Relaxed point defects in ZnLi4Ge2Te3S4 (C2)

Each is one defect in a periodic cell, named by the atoms that it adds and removes. Nearby atoms may have rearranged, and its site needn't be the most stable one. Unless it was free, the lattice is the bulk crystal's, which may come from another functional.

One interstitial Te atom (Ge8Li16S16Te13Zn4, charge -2), loosely relaxed in r2SCAN+rVV10:
57
Lattice="0.6686 5.8523 -8.6767 0.6686 -5.8523 -8.6767 -12.8712 0 -0.0168" pbc="T T T"
Li -2.694 0.151 -15.397
Ge -6.329 -0.135 -14.979
S -8.01 -1.319 -14.188
Ge 0.508 1.872 -14.109
Li -9.715 0.281 -13.826
S -2.264 1.451 -13.487
Te 0.962 -1.421 -12.951
Te -5.712 1.391 -12.966
Li -7.463 -2.558 -12.248
S -3.104 -1.428 -12.017
S -9.209 1.791 -12
Li -1.185 0.106 -11.861
Ge -10.892 3.001 -11.223
Ge -11.034 -3.008 -11.061
Ge -4.665 -0.172 -11.147
Li -1.816 3.028 -10.721
S 0.11 -4.352 -10.569
Li -1.815 -2.86 -10.584
S 0.272 1.728 -10.556
Li -8.162 0.222 -10.542
S -6.377 -1.417 -10.425
Te -3.847 1.636 -9.448
Te -10.079 -1.323 -9.334
Te -10.106 4.515 -9.332
Te -3.657 -4.288 -9.139
Zn -5.864 3.221 -8.889
Te -1.216 -0.951 -8.843
Zn -12.176 -5.674 -8.741
Zn -11.965 0.443 -8.731
Zn -5.687 -2.703 -8.574
Te -7.837 1.606 -8.196
Te -1.395 4.504 -8.07
Te -7.774 -4.207 -7.999
Li -3.134 0.128 -7.199
Li -9.746 3.136 -7.062
S -11.322 -4.469 -7.023
S -5.257 4.492 -6.987
Li -9.898 -2.632 -6.925
S -5.194 -1.253 -6.804
S -11.578 1.663 -6.789
Te -2.085 -2.758 -6.726
Ge -6.961 0.031 -6.337
Ge -0.515 2.886 -6.263
S -8.724 -1.04 -5.58
S -2.231 1.702 -5.558
Li -4.117 3.183 -5.317
Li -10.451 0.477 -5.018
Li -4.383 -2.542 -4.854
Te -12.351 -1.424 -4.508
Te -6.137 1.596 -4.421
Li -1.573 0.261 -3.764
Li -8.234 -2.416 -3.732
S -3.534 -1.032 -3.249
S -9.926 1.796 -3.154
Ge -5.26 0.077 -2.43
S -7.056 -1.254 -2.003
Li -8.87 0.288 -1.645

One interstitial Te atom (Ge8Li16S16Te13Zn4, charge -1, atomic moments summing to 0.6 μB), relaxed in r2SCAN+rVV10:
57
Lattice="0.6686 5.8523 -8.6767 0.6686 -5.8523 -8.6767 -12.8712 0 -0.0168" pbc="T T T"
Li -2.666 0.145 -15.462
Ge -6.295 -0.115 -15.01
S -7.977 -1.233 -14.135
Ge 0.335 2.118 -14.126
Li -9.751 0.269 -13.707
S -1.864 1.388 -13.533
Te -5.459 1.444 -13.105
Te 0.944 -1.425 -12.944
Li -7.487 -2.579 -12.256
S -3.121 -1.463 -12.003
S -9.162 1.821 -11.976
Li -1.182 -0.034 -11.798
Ge -4.682 -0.163 -11.192
Ge -10.837 3.01 -11.162
Ge -11.061 -3.009 -11.062
S 0.343 1.691 -10.557
Li -1.75 3.023 -10.645
S 0.07 -4.302 -10.476
Li -1.866 -2.831 -10.489
S -6.421 -1.367 -10.48
Li -8.221 0.227 -10.477
Te -3.89 1.652 -9.498
Te -3.782 -4.351 -9.26
Te -10.066 -1.395 -9.279
Te -10.1 4.556 -9.257
Te -1.193 -0.734 -8.898
Zn -5.906 3.202 -8.88
Zn 0.647 -5.691 -8.681
Zn -11.811 0.485 -8.709
Zn -5.757 -2.684 -8.641
Te -7.886 1.61 -8.144
Te -1.406 4.443 -8.089
Te -7.82 -4.232 -8.042
Li -3.229 0.214 -7.214
Te -2.038 -2.565 -7.056
Li -9.731 3.19 -6.966
S -5.249 4.466 -7.001
S -11.491 -4.533 -6.854
Li -9.887 -2.764 -6.886
S -5.228 -1.271 -6.85
S -11.553 1.681 -6.762
Ge -7.001 -0.017 -6.343
Ge -0.523 2.863 -6.248
S -8.746 -1.106 -5.576
S -2.233 1.67 -5.546
Li -4.126 3.156 -5.312
Li -4.063 -2.523 -5.031
Li -10.456 0.434 -5.036
Te -12.442 -1.353 -4.367
Te -6.164 1.545 -4.428
Li -8.095 -2.518 -3.804
Li -1.678 0.337 -3.642
S -3.549 -1.096 -3.229
S -9.97 1.782 -3.173
Ge -5.324 -0.022 -2.49
S -7.113 -1.296 -2.008
Li -8.896 0.274 -1.694

One interstitial Zn atom (Ge8Li16S16Te12Zn5, charge +2), loosely relaxed in r2SCAN+rVV10:
57
Lattice="0.6686 5.8523 -8.6767 0.6686 -5.8523 -8.6767 -12.8712 0 -0.0168" pbc="T T T"
Li -2.628 0.218 -15.481
Ge -6.256 -0.137 -14.903
S -7.987 -1.212 -14.104
S -1.594 1.817 -14.034
Li -9.731 0.384 -13.734
Te -11.848 -1.349 -13.001
Te -5.243 1.346 -12.989
Li -7.339 3.234 -12.338
Li -7.589 -2.56 -12.196
Li -1.04 0.332 -12.219
S -9.15 1.721 -11.83
S -2.724 -1.429 -11.72
Ge -11.074 -2.894 -11.052
Ge -10.9 2.8 -11.067
Ge -4.533 -0.213 -11.02
S -0.057 -4.162 -10.49
S 0.176 1.58 -10.505
Li -1.661 3.188 -10.476
S -6.304 4.483 -10.502
S -6.3 -1.426 -10.443
Li -8.153 0.151 -10.343
Zn -1.791 -2.657 -9.902
Te -3.622 1.546 -9.371
Te -10.221 4.543 -9.307
Te -10.168 -1.349 -9.214
Te -3.798 -4.267 -9.116
Zn 0.573 -5.652 -8.675
Zn -12.106 0.323 -8.658
Zn -5.693 3.09 -8.7
Zn -5.836 -2.649 -8.517
Te -7.815 -4.278 -7.95
Te -7.739 1.574 -8.039
Te -1.434 4.47 -8.019
Te -1.302 -1.241 -7.853
Li -3.399 0.296 -6.956
Li -9.715 3.175 -6.994
S -11.653 -4.334 -6.867
S -5.165 4.512 -6.915
Li -9.789 -2.699 -6.826
S -11.6 1.633 -6.797
S -5.167 -1.313 -6.725
Ge -0.462 -3.064 -6.153
Ge -6.918 -0.034 -6.2
Ge -0.463 2.907 -6.208
S -8.647 -1.1 -5.391
S -2.199 1.737 -5.436
Li -3.989 3.389 -5.242
Li -10.403 0.478 -5.058
Li -3.987 -2.419 -4.922
Te -12.309 -1.507 -4.356
Te -6.124 1.589 -4.259
Li -1.321 0.269 -3.737
Li -3.354 1.789 -3.294
S -3.416 -0.899 -3.129
S -10.066 1.757 -3.099
Ge -5.301 -0.035 -2.352
Li -8.88 0.209 -1.666

One interstitial Ge atom (Ge9Li16S16Te12Zn4, charge +4), loosely relaxed in r2SCAN+rVV10:
57
Lattice="0.6686 5.8523 -8.6767 0.6686 -5.8523 -8.6767 -12.8712 0 -0.0168" pbc="T T T"
Ge -6.2 -0.291 -14.947
Li -2.867 -0.26 -14.462
S -1.381 1.837 -14.351
S -8.086 -1.062 -14.209
Li -9.863 0.441 -13.67
Te -5.278 1.512 -13.281
Te -11.852 -1.44 -12.948
Li -7.423 3.084 -12.468
Li -7.624 -2.459 -12.336
Li -0.911 0.456 -12.288
S -2.777 -1.098 -12.078
S -9.289 1.786 -11.844
Ge -4.499 0.052 -11.273
Ge -10.962 -3.039 -11.065
Ge -10.978 2.902 -11.042
Li -1.285 -2.371 -10.672
S -6.29 -1.196 -10.745
S -6.387 4.158 -10.583
S 0.143 -4.322 -10.492
S 0.108 1.669 -10.497
Li -8.21 0.254 -10.409
Li -1.759 3.188 -10.349
Te -3.672 1.519 -9.364
Te -10.12 -1.343 -9.322
Te -10.115 4.477 -9.19
Te -4.568 -4.482 -9.023
Zn -5.741 -2.038 -8.766
Zn -12.061 -5.605 -8.668
Zn -12.137 0.286 -8.747
Zn -5.783 2.912 -8.681
Te -7.35 -4.576 -8.39
Ge -1.959 -4.499 -7.99
Te -1.312 -1.336 -8.045
Te -7.885 1.518 -8
Te -1.354 4.545 -7.984
Li -9.577 -2.704 -7.071
Li -3.347 0.222 -6.995
S -11.469 -4.213 -6.846
S -11.706 1.59 -6.845
Li -9.802 3.087 -6.848
S -5.21 4.193 -6.791
S -5.239 -1.273 -6.739
Ge -0.166 -2.76 -6.205
Ge -7.059 -0.062 -6.182
Ge -0.53 2.823 -6.114
S -2.312 1.738 -5.483
S -8.748 -1.23 -5.427
Li -3.885 -2.444 -5.105
Li -10.485 0.406 -5.1
Li -4.193 3.025 -4.879
Te -12.518 -1.286 -4.202
Te -6.265 1.432 -4.196
Li -1.769 0.45 -3.592
S -9.918 1.748 -3.212
S -3.507 -1.118 -3.124
Ge -5.439 -0.343 -2.516
Li -8.948 -0.15 -2.148

One interstitial Ge atom (Ge9Li16S16Te12Zn4, charge +2), loosely relaxed in r2SCAN+rVV10:
57
Lattice="0.6686 5.8523 -8.6767 0.6686 -5.8523 -8.6767 -12.8712 0 -0.0168" pbc="T T T"
Li -2.933 0.118 -15.515
Ge -6.328 -0.124 -14.938
S -1.486 1.832 -14.292
S -8.074 -1.162 -14.123
Li -9.853 0.359 -13.723
Te -5.407 1.493 -13.08
Te 0.975 -1.441 -12.948
Li -7.472 -2.56 -12.306
Li -1.036 0.421 -12.348
Li -7.45 3.242 -12.325
S -2.83 -1.095 -11.947
S -9.261 1.742 -11.911
Ge -10.973 -2.98 -11.059
Ge -4.592 -0.059 -11.126
Ge -10.95 2.814 -11.041
Li -1.735 -2.667 -10.594
S -6.332 -1.346 -10.557
S 0.171 -4.352 -10.48
S 0.123 1.58 -10.535
S -6.315 4.409 -10.523
Li -8.197 0.191 -10.448
Li -1.774 3.077 -10.366
Te -3.908 -4.235 -9.392
Te -10.131 -1.344 -9.272
Te -3.738 1.533 -9.293
Te -10.011 4.409 -9.249
Zn -11.969 -5.734 -8.68
Zn -12.134 0.269 -8.731
Zn -5.797 3.051 -8.679
Zn -5.956 -2.59 -8.639
Te -7.828 -4.351 -8.11
Ge -1.502 -4.324 -8.149
Te -1.319 -1.305 -8.009
Te -7.843 1.51 -8.043
Te -1.3 4.465 -8.035
Li -9.674 -2.745 -6.947
Li -3.399 0.209 -6.934
Li -9.754 3.065 -6.863
S -11.59 -4.22 -6.805
S -5.226 -1.379 -6.822
S -11.672 1.56 -6.823
S -5.299 4.374 -6.813
Ge -6.979 -0.111 -6.24
Ge -0.307 -2.788 -6.093
Ge -0.514 2.813 -6.144
S -8.711 -1.183 -5.433
S -2.296 1.755 -5.444
Li -4.039 -2.561 -5.085
Li -10.444 0.407 -5.069
Li -4.098 3.272 -5.016
Te -6.1 1.441 -4.321
Te -12.469 -1.309 -4.16
Li -1.751 0.384 -3.595
S -3.451 -1.225 -3.194
S -9.938 1.771 -3.196
Ge -5.257 -0.219 -2.493
Li -8.816 0.158 -1.828

One interstitial Ge atom (Ge9Li16S16Te12Zn4, charge +3, atomic moments summing to 0.6 μB), loosely relaxed in r2SCAN+rVV10:
57
Lattice="0.6686 5.8523 -8.6767 0.6686 -5.8523 -8.6767 -12.8712 0 -0.0168" pbc="T T T"
Ge -6.28 -0.211 -14.977
Li -2.902 -0.181 -14.573
S -1.433 1.887 -14.396
S -8.11 -1.081 -14.186
Li -9.874 0.42 -13.675
Te -5.339 1.509 -13.22
Te 0.991 -1.449 -12.942
Li -0.946 0.495 -12.359
Li -7.441 3.147 -12.41
Li -7.559 -2.472 -12.346
S -2.792 -1.066 -12.109
S -9.273 1.758 -11.846
Ge -4.534 0.007 -11.232
Ge -10.95 -3.021 -11.078
Ge -10.965 2.878 -11.05
Li -1.303 -2.377 -10.748
S -6.282 -1.277 -10.672
S -6.363 4.236 -10.557
S 0.167 -4.33 -10.503
S 0.115 1.637 -10.532
Li -8.182 0.218 -10.402
Li -1.746 3.166 -10.335
Te -3.687 1.524 -9.358
Te -10.12 -1.353 -9.309
Te -10.098 4.467 -9.225
Te -4.359 -4.537 -8.953
Zn -12.116 0.286 -8.766
Zn -12.068 -5.647 -8.658
Zn -5.854 -2.313 -8.706
Zn -5.791 2.965 -8.676
Te -7.598 -4.46 -8.31
Ge -1.828 -4.376 -8.111
Te -1.299 -1.325 -8.077
Te -7.867 1.509 -7.995
Te -1.363 4.518 -7.979
Li -9.546 -2.779 -7.065
Li -3.359 0.208 -7.012
S -11.694 1.573 -6.851
Li -9.792 3.092 -6.872
S -11.503 -4.219 -6.835
S -5.228 -1.303 -6.775
S -5.292 4.228 -6.765
Ge -0.193 -2.76 -6.195
Ge -7.018 -0.086 -6.175
Ge -0.53 2.815 -6.145
S -2.305 1.721 -5.486
S -8.735 -1.234 -5.448
Li -3.957 -2.447 -5.068
Li -10.46 0.394 -5.106
Li -4.184 3.059 -4.927
Te -12.492 -1.295 -4.204
Te -6.221 1.432 -4.183
Li -1.751 0.428 -3.598
S -9.911 1.767 -3.237
S -3.478 -1.13 -3.112
Ge -5.365 -0.278 -2.432
Li -8.888 -0.024 -2.019

One interstitial Ge atom (Ge9Li16S16Te12Zn4, charge +1, atomic moments summing to 0.6 μB), loosely relaxed in r2SCAN+rVV10:
57
Lattice="0.6686 5.8523 -8.6767 0.6686 -5.8523 -8.6767 -12.8712 0 -0.0168" pbc="T T T"
Li -2.804 0.125 -15.512
Ge -6.313 -0.088 -14.939
S -1.52 1.831 -14.257
S -8.069 -1.141 -14.154
Li -9.902 0.333 -13.699
Te -5.433 1.53 -13.071
Te 0.945 -1.484 -12.938
Li -7.481 -2.533 -12.322
Li -1 0.462 -12.33
Li -7.474 3.242 -12.291
S -2.843 -1.043 -11.992
S -9.278 1.736 -11.91
Ge -4.584 -0.01 -11.134
Ge -10.978 2.826 -11.07
Ge -10.967 -2.971 -11.047
Li -1.632 -2.601 -10.703
S -6.338 -1.298 -10.579
S 0.124 1.595 -10.488
S -6.342 4.422 -10.503
S 0.187 -4.41 -10.44
Li -8.218 0.217 -10.419
Li -1.762 3.126 -10.317
Te -3.906 -4.183 -9.479
Te -10.12 -1.342 -9.25
Te -3.738 1.556 -9.273
Te -10.011 4.387 -9.258
Zn -5.951 -2.556 -8.671
Zn -12.098 0.289 -8.677
Zn -5.793 3.077 -8.657
Zn -11.942 -5.764 -8.588
Ge -1.509 -4.375 -8.38
Te -7.812 -4.32 -8.113
Te -1.31 -1.267 -8.096
Te -7.838 1.534 -8.027
Te -1.29 4.524 -8.011
Li -9.69 -2.744 -6.943
S -5.212 -1.36 -6.851
Li -3.35 0.195 -6.916
S -11.586 -4.219 -6.801
S -11.601 1.469 -6.753
Li -9.792 3.054 -6.849
S -5.263 4.437 -6.82
Ge -0.391 -2.826 -6.188
Ge -6.973 -0.111 -6.249
Ge -0.553 2.695 -6.152
S -8.682 -1.214 -5.434
S -2.349 1.664 -5.328
Li -4.052 -2.579 -5.12
Li -10.421 0.35 -5.006
Li -4.096 3.256 -5.028
Te -6.125 1.436 -4.334
Te -12.5 -1.348 -4.216
Li -1.773 0.291 -3.51
S -3.516 -1.291 -3.204
S -9.912 1.781 -3.18
Ge -5.281 -0.219 -2.505
Li -8.835 0.168 -1.796

S in place of one Li atom (Ge8Li15S17Te12Zn4, charge +1), loosely relaxed in r2SCAN+rVV10:
56
Lattice="0.6686 5.8523 -8.6767 0.6686 -5.8523 -8.6767 -12.8712 0 -0.0168" pbc="T T T"
Li -2.596 0.186 -15.556
S -11.424 1.305 -15.36
Ge -6.2 -0.007 -14.97
S -8.064 -0.936 -14.308
S -1.809 1.805 -13.952
Li -9.693 0.736 -13.811
Te -5.452 1.608 -13.087
Te -11.73 -1.369 -13.034
Li -7.557 -2.421 -12.427
Li -1.002 0.292 -12.296
S -2.857 -1.151 -11.907
S -9.217 1.693 -11.711
Ge -11.027 -3.067 -11.18
Ge -4.568 0.018 -11.185
Ge -10.997 2.749 -10.985
S -6.312 -1.276 -10.615
Li -1.672 3.015 -10.595
S -6.327 4.437 -10.64
S 0.07 -4.253 -10.51
Li -1.82 -2.719 -10.406
S 0.223 1.331 -10.418
Li -8.121 0.212 -10.195
Te -3.704 1.631 -9.387
Te -3.772 -4.28 -9.232
Te -10.276 4.5 -9.246
Te -10.121 -1.665 -9.102
Zn 0.495 -5.671 -8.702
Zn -5.531 -2.329 -8.725
Zn -5.747 3.184 -8.743
Te -7.316 -4.295 -8.453
Zn 0.492 0.22 -8.398
Te -1.446 4.348 -8.105
Te -1.458 -1.414 -7.961
Te -7.793 1.695 -8.003
S -9.668 -3.74 -7.945
Li -3.293 0.372 -6.97
Li -9.811 3.163 -6.903
S -5.181 4.53 -6.88
S -5.151 -1.151 -6.815
S -11.642 1.559 -6.723
Ge -6.982 0.017 -6.231
Ge -0.516 2.882 -6.192
Ge -0.711 -3.044 -6.093
S -8.696 -1.206 -5.714
S -2.247 1.81 -5.378
Li -4.083 3.313 -5.067
Li -4.125 -2.379 -5.022
Li -10.467 0.253 -5.031
Te -6.15 1.575 -4.301
Te 0.321 -1.54 -4.213
Li -8.239 -2.542 -3.786
Li -1.677 0.373 -3.596
S -9.901 1.751 -3.235
S -3.5 -1.077 -3.147
Ge -5.287 -0.038 -2.43
Li -8.965 0.015 -1.883

S in place of one Li atom (Ge8Li15S17Te12Zn4, charge +3), relaxed in r2SCAN+rVV10:
56
Lattice="0.6686 5.8523 -8.6767 0.6686 -5.8523 -8.6767 -12.8712 0 -0.0168" pbc="T T T"
Li -2.619 0.035 -15.348
Ge -6.128 -0.153 -14.899
S -8.03 -1.022 -14.303
S -1.6 1.759 -14.055
Li -9.794 0.47 -13.831
Te -11.825 -1.371 -13.05
Te -5.366 1.575 -13.121
Li -7.575 3.16 -12.45
Li -7.599 -2.408 -12.375
Li -1.016 0.341 -12.229
S -2.839 -1.169 -11.899
S -9.297 1.558 -11.806
Ge -11.066 -3.085 -11.231
Ge -4.528 0.036 -11.19
Ge -10.99 2.747 -11.083
S 0.044 -4.31 -10.615
S -6.316 -1.226 -10.638
S -6.371 4.304 -10.614
S 0.123 1.52 -10.461
Li -1.717 3.113 -10.454
Li -1.767 -2.696 -10.433
Li -8.086 0.287 -10.224
Te -3.686 1.614 -9.361
Te -10.127 4.45 -9.332
Te -10.321 -1.486 -9.203
Te -4.386 -4.475 -8.993
Zn -5.759 3.087 -8.699
Zn -5.711 -2.002 -8.638
Zn 0.521 0.271 -8.548
Te -7.09 -4.376 -8.348
Te -1.458 -1.387 -8.058
Te -1.399 4.493 -8.068
Te -7.795 1.627 -7.958
S -10.21 -3.072 -7.288
S -11.816 -4.355 -7.077
Li -3.265 0.359 -7.004
Li -9.811 3.138 -6.938
S -11.661 1.572 -6.794
S -5.156 4.338 -6.792
S -5.085 -1.134 -6.689
Ge -0.624 -2.937 -6.195
Ge -0.52 2.875 -6.241
Ge -6.92 0.047 -6.141
S -8.596 -1.207 -5.611
S -2.26 1.812 -5.464
Li -10.379 0.323 -5.123
Li -3.952 -2.439 -4.971
Li -4.089 3.212 -4.96
Te -12.415 -1.494 -4.345
Te -6.168 1.586 -4.179
Li -1.636 0.337 -3.762
S -9.927 1.771 -3.235
S -3.47 -1.031 -3.075
Ge -5.38 -0.187 -2.467
Li -8.873 0.056 -1.938
Zn -0.057 0.012 -0.297

S in place of one Li atom (Ge8Li15S17Te12Zn4, charge -1), loosely relaxed in r2SCAN+rVV10:
56
Lattice="0.6686 5.8523 -8.6767 0.6686 -5.8523 -8.6767 -12.8712 0 -0.0168" pbc="T T T"
Li -2.554 0.218 -15.625
Ge -6.05 -0.125 -15.092
S -7.66 -1.517 -14.354
S -1.674 1.833 -14.103
Te -11.782 -1.431 -13.212
S -8.633 -0.151 -13.103
Te -5.408 1.447 -13.094
Li -0.929 0.351 -12.379
Li -7.467 3.333 -12.391
Li -7.73 -2.33 -12.129
S -2.776 -1.17 -11.963
S -9.251 2.023 -11.57
Ge -11.091 -2.965 -11.202
Ge -4.538 -0.113 -11.172
Ge -11.094 2.982 -10.991
Li -8.245 0.079 -10.594
S -6.359 4.5 -10.571
S 0.027 -4.217 -10.547
S -6.244 -1.381 -10.493
S 0.089 1.58 -10.517
Li -1.77 3.14 -10.487
Li -1.813 -2.691 -10.404
Te -3.712 1.56 -9.402
Te -3.728 -4.269 -9.287
Te -10.208 -1.43 -9.309
Te -10.303 4.688 -9.217
Zn -5.764 3.102 -8.795
Zn 0.658 0.198 -8.705
Zn 0.553 -5.459 -8.61
Zn -5.72 -2.668 -8.625
Te -7.81 1.547 -8.158
Te -7.752 -4.291 -8.085
Te -1.4 -1.352 -8.055
Te -1.393 4.475 -8.116
Li -9.906 3.082 -7.092
Li -3.366 0.208 -7.047
S -5.008 4.449 -7.006
Li -9.803 -2.9 -6.868
S -11.728 1.528 -6.867
S -5.242 -1.283 -6.793
S -11.765 -4.307 -6.696
Ge -7.008 -0.007 -6.251
Ge -0.611 2.829 -6.265
Ge -0.567 -2.964 -6.202
S -8.76 -1.142 -5.546
S -2.369 1.723 -5.527
Li -10.552 0.381 -5.076
Li -4.129 3.253 -5.073
Li -4.116 -2.496 -5.043
Te 0.262 -1.356 -4.285
Te -6.246 1.564 -4.274
Li -1.774 0.432 -3.633
S -3.55 -1.106 -3.213
S -9.994 1.766 -3.234
Ge -5.294 -0.03 -2.43
Li -8.929 0.192 -1.761

S in place of one Li atom (Ge8Li15S17Te12Zn4, charge -3), loosely relaxed in r2SCAN+rVV10:
56
Lattice="0.6686 5.8523 -8.6767 0.6686 -5.8523 -8.6767 -12.8712 0 -0.0168" pbc="T T T"
Li -2.608 0.191 -15.762
Ge -6.238 -0.051 -14.987
Li -9.078 1.632 -14.41
S -8.058 -0.995 -14.208
S -1.674 1.665 -14.148
Te -11.702 -1.314 -13.22
Te -5.473 1.519 -12.968
Li -7.411 -2.573 -12.482
Li -0.952 0.293 -12.339
S -9.526 1.396 -11.95
S -2.805 -1.144 -11.826
Li -7.59 2.77 -11.455
Ge -11.022 -2.893 -11.24
Ge -4.604 -0.085 -11.095
Ge -11.076 2.686 -11.096
S 0.051 -4.176 -10.684
S -6.341 -1.405 -10.578
Li -1.779 3.065 -10.572
S -6.166 4.583 -10.478
S 0.043 1.441 -10.431
Li -1.781 -2.652 -10.293
Li -8.341 0.034 -10.308
Te -3.71 -4.293 -9.387
Te -10.269 4.511 -9.409
Te -3.692 1.545 -9.304
Te -10.243 -1.572 -9.192
Zn 0.548 -5.596 -8.891
Zn -5.755 -2.765 -8.734
Zn -12.164 0.123 -8.599
Zn -5.655 3.24 -8.649
Te -7.743 1.79 -8.366
Te -1.403 4.431 -8.216
Te -7.813 -4.354 -8.144
Te -1.415 -1.322 -7.925
Li -9.667 3.175 -7.053
S -11.855 -4.511 -6.906
S -5.162 -1.539 -6.903
Li -3.563 0.236 -6.827
S -11.587 1.573 -6.841
S -5.108 4.539 -6.768
Ge -0.569 -3.117 -6.26
Ge -7.24 -0.41 -6.342
Ge -0.447 2.91 -6.32
S -9.672 -1.779 -6.105
S -2.224 1.86 -5.544
Li -4.083 -2.597 -5.109
Li -10.594 0.155 -5.001
Li -4.014 3.334 -4.978
Te -5.999 1.524 -4.56
S -8.631 -1.329 -4.34
Te 0.163 -1.582 -4.243
Li -1.738 0.444 -3.72
S -3.461 -1.128 -3.325
S -9.967 1.809 -3.311
Ge -5.215 0.029 -2.619
Li -8.919 0.044 -2.04

S in place of one Li atom (Ge8Li15S17Te12Zn4, charge +2, atomic moments summing to 0.6 μB), loosely relaxed in r2SCAN+rVV10:
56
Lattice="0.6686 5.8523 -8.6767 0.6686 -5.8523 -8.6767 -12.8712 0 -0.0168" pbc="T T T"
Li -2.665 0.152 -15.515
Ge -6.186 -0.101 -14.921
S -8.029 -1.074 -14.25
S -1.635 1.761 -14.062
Li -9.774 0.448 -13.826
Te -11.827 -1.362 -13.044
Te -5.405 1.526 -13.047
Li -7.504 -2.461 -12.371
Li -7.544 3.208 -12.383
Li -1.038 0.35 -12.232
S -2.821 -1.173 -11.866
S -9.298 1.569 -11.802
Ge -11.058 -3.073 -11.226
Ge -4.544 -0.037 -11.127
Ge -10.999 2.756 -11.086
S 0.05 -4.278 -10.6
S -6.293 -1.33 -10.571
S -6.324 4.408 -10.586
S 0.101 1.542 -10.466
Li -1.903 -2.789 -10.369
Li -1.762 3.124 -10.441
Li -8.013 0.267 -10.265
Te -3.714 1.599 -9.336
Te -10.128 4.455 -9.349
Te -3.866 -4.359 -9.182
Te -10.31 -1.446 -9.218
Zn -5.657 -2.447 -8.666
Zn -5.751 3.15 -8.698
Zn 0.529 0.29 -8.558
Te -7.467 -4.351 -8.239
Te -1.459 -1.336 -8.055
Te -7.771 1.614 -7.989
Te -1.381 4.501 -8.044
S -10.321 -2.936 -7.207
S -11.857 -4.328 -7.051
Li -3.333 0.331 -6.959
Li -9.769 3.142 -6.955
S -5.107 -1.254 -6.794
S -11.636 1.582 -6.797
S -5.168 4.433 -6.819
Ge -0.678 -2.904 -6.192
Ge -6.88 -0.024 -6.209
Ge -0.508 2.87 -6.238
S -8.596 -1.205 -5.598
S -2.255 1.817 -5.46
Li -10.368 0.337 -5.116
Li -4.054 -2.488 -5.003
Li -4.073 3.283 -4.999
Te -12.433 -1.484 -4.342
Te -6.117 1.538 -4.262
Li -1.665 0.336 -3.729
S -3.474 -1.103 -3.164
S -9.918 1.781 -3.23
Ge -5.279 -0.105 -2.419
Li -8.85 0.11 -1.873
Zn -0.052 0.031 -0.294

S in place of one Li atom (Ge8Li15S17Te12Zn4, charge -2, atomic moments summing to 0.6 μB), loosely relaxed in r2SCAN+rVV10:
56
Lattice="0.6686 5.8523 -8.6767 0.6686 -5.8523 -8.6767 -12.8712 0 -0.0168" pbc="T T T"
Li -2.621 0.153 -15.689
Ge -6.256 -0.106 -14.98
Li -9.047 1.759 -14.491
S -8.079 -1.003 -14.173
S -1.669 1.715 -14.149
Te -11.722 -1.357 -13.214
Te -5.426 1.477 -12.997
Li -7.455 -2.565 -12.438
Li -0.966 0.29 -12.375
S -9.444 1.495 -11.997
S -2.801 -1.168 -11.81
Li -7.478 2.827 -11.675
Ge -11.056 -2.948 -11.256
Ge -11.053 2.728 -11.15
Ge -4.607 -0.122 -11.09
S 0.052 -4.244 -10.665
S -6.371 -1.392 -10.543
S 0.055 1.483 -10.515
Li -1.821 3.028 -10.497
Li -8.358 0.077 -10.352
S -6.215 4.529 -10.431
Li -1.797 -2.728 -10.31
Te -10.228 4.481 -9.416
Te -3.747 -4.301 -9.293
Te -10.275 -1.526 -9.281
Te -3.756 1.514 -9.277
Zn 0.584 -5.628 -8.854
Zn -5.827 -2.768 -8.707
Zn 0.659 0.156 -8.663
Zn -5.738 3.149 -8.601
Te -7.854 1.689 -8.195
Te -1.403 4.43 -8.189
Te -7.837 -4.395 -8.131
Te -1.433 -1.343 -7.979
Li -9.781 3.205 -6.966
S -11.825 -4.492 -6.899
S -11.639 1.559 -6.885
S -5.282 -1.502 -6.843
Li -3.516 0.186 -6.842
S -5.14 4.47 -6.762
Ge -0.559 -3.103 -6.292
S -9.404 -1.597 -6.339
Ge -7.164 -0.266 -6.26
Ge -0.487 2.884 -6.314
S -2.245 1.816 -5.526
Li -4.089 -2.574 -5.069
Li -10.523 0.215 -5.12
Li -3.994 3.322 -4.971
S -8.497 -1.198 -4.443
Te -5.979 1.542 -4.405
Te 0.275 -1.541 -4.342
Li -1.705 0.367 -3.729
S -3.473 -1.159 -3.25
S -9.986 1.776 -3.322
Ge -5.216 -0.022 -2.5
Li -8.902 0.087 -1.986

S in place of one Zn atom (Ge8Li16S17Te12Zn3, charge +2), loosely relaxed in r2SCAN+rVV10:
56
Lattice="0.6686 5.8523 -8.6767 0.6686 -5.8523 -8.6767 -12.8712 0 -0.0168" pbc="T T T"
Li -2.638 0.122 -15.694
Ge -6.26 -0.12 -14.92
S -8.01 -1.223 -14.174
S -1.673 1.755 -14.19
Li -9.789 0.318 -14.003
Te -11.851 -1.411 -13.078
Te -5.472 1.494 -13.006
Li -1.041 0.355 -12.375
Li -7.371 -2.557 -12.318
Li -7.524 3.279 -12.333
S -9.305 1.651 -12.091
S -2.829 -1.111 -11.884
Ge -11.025 2.676 -11.204
Ge -10.791 -2.805 -11.13
Ge -4.572 -0.041 -11.095
Li -8.109 0.237 -10.576
S 0.095 1.452 -10.575
S -6.337 4.443 -10.555
S -6.293 -1.338 -10.5
Li -1.751 3.008 -10.523
S 0.191 -4.029 -10.4
Li -1.939 -2.636 -10.345
Te -10.153 4.259 -9.377
Te -3.748 -4.349 -9.317
Te -10.078 -1.221 -9.285
Te -3.736 1.584 -9.205
S -12.195 -5.13 -8.712
Zn -5.771 -2.735 -8.684
Zn 0.658 0.231 -8.668
Zn -5.784 3.164 -8.685
Te -7.805 -4.343 -8.054
Te -1.494 -1.2 -8.062
Te -7.82 1.556 -8.145
Te -1.378 4.234 -8.068
S -11.751 -3.993 -7.003
Li -9.599 -2.63 -6.992
S -5.24 -1.347 -6.865
Li -9.771 3.039 -6.916
Li -3.444 0.259 -6.751
S -11.62 1.482 -6.803
S -5.2 4.445 -6.823
Ge -6.958 -0.054 -6.27
Ge -0.756 -2.812 -6.243
Ge -0.488 2.712 -6.17
S -8.703 -1.109 -5.458
S -2.232 1.724 -5.287
Li -4.161 -2.57 -5.069
Li -10.487 0.375 -5.004
Li -4.029 3.314 -5.024
Te -6.056 1.493 -4.365
Te -12.531 -1.446 -4.315
Li -1.731 0.294 -3.438
S -3.526 -1.227 -3.215
S -9.866 1.774 -3.177
Ge -5.273 -0.123 -2.456
Li -8.875 0.136 -1.704
